Relaxed structures: F-43m AlP(110) on P213 FeSi(110)

4 cells of AlP(110) on 3 of FeSi(110), with [1-10] along [1-11]; the film is strained by −1.4% and −1.4% in the plane and +0.9% along its normal. The learned potential PET-MAD placed the film on the substrate, for up to three pairs of terminations. DFT then relaxed up to 6 Å on each side of the interface, with the rest of the substrate held and the rest of the film rigid, and the same atoms of each slab alone.

The strained slab of F-43m AlP(110) alone (40 Al and 40 P atoms), relaxed in r2SCAN+rVV10:
80
Lattice="4.3987 6.2207 0 -8.7973 6.2207 0 0 0 32" pbc="T T F"
P 1.036 2.492 7.022
P -3.362 5.602 7.022
P 3.236 5.602 7.022
P -1.163 8.712 7.022
Al -3.542 3.396 7.644
Al -7.94 6.507 7.644
Al -1.343 6.507 7.644
Al -5.741 9.617 7.644
Al 0.092 3.159 9.081
Al -4.307 6.269 9.082
Al 2.291 6.269 9.082
Al -2.108 9.38 9.081
P -2.13 2.397 9.192
P -6.529 5.508 9.192
P 0.069 5.508 9.192
P -4.33 8.618 9.192
P 1.142 2.416 11.1
Al -3.229 3.174 11.147
P -3.256 5.526 11.1
P 3.342 5.526 11.1
Al -7.627 6.284 11.146
Al -1.029 6.284 11.146
P -1.057 8.636 11.1
Al -5.428 9.395 11.146
P -2.133 2.399 13.077
Al 0.08 3.165 13.077
P -6.532 5.51 13.077
P 0.066 5.51 13.077
Al -4.318 6.276 13.077
Al 2.28 6.276 13.077
P -4.333 8.62 13.077
Al -2.119 9.386 13.077
P 1.165 2.399 15.027
Al -3.219 3.165 15.027
P -3.233 5.51 15.027
P 3.365 5.51 15.027
Al -7.617 6.276 15.027
Al -1.02 6.276 15.027
P -1.034 8.62 15.027
Al -5.418 9.386 15.027
P -2.133 2.399 16.976
Al 0.08 3.165 16.976
P -6.532 5.51 16.976
P 0.066 5.51 16.976
Al -4.318 6.276 16.976
Al 2.28 6.276 16.976
P -4.333 8.62 16.976
Al -2.119 9.386 16.976
P 1.165 2.399 18.926
Al -3.219 3.165 18.926
P -3.233 5.51 18.926
P 3.365 5.51 18.926
Al -7.617 6.276 18.926
Al -1.02 6.276 18.926
P -1.034 8.62 18.926
Al -5.418 9.386 18.926
Al 0.068 3.178 20.848
Al -4.331 6.288 20.848
Al 2.267 6.288 20.848
Al -2.132 9.399 20.848
P -2.154 2.416 20.892
P -6.552 5.526 20.892
P 0.046 5.526 20.892
P -4.353 8.636 20.892
P 1.167 2.402 22.797
P -3.232 5.512 22.797
P 3.366 5.512 22.797
P -1.033 8.623 22.797
Al -3.214 3.167 22.903
Al -7.613 6.277 22.903
Al -1.015 6.277 22.903
Al -5.414 9.388 22.903
Al -0.252 3.407 24.331
Al -4.651 6.518 24.331
Al 1.947 6.518 24.331
Al -2.452 9.628 24.331
P -2.261 2.494 24.956
P -6.66 5.605 24.956
P -0.062 5.605 24.956
P -4.46 8.715 24.956
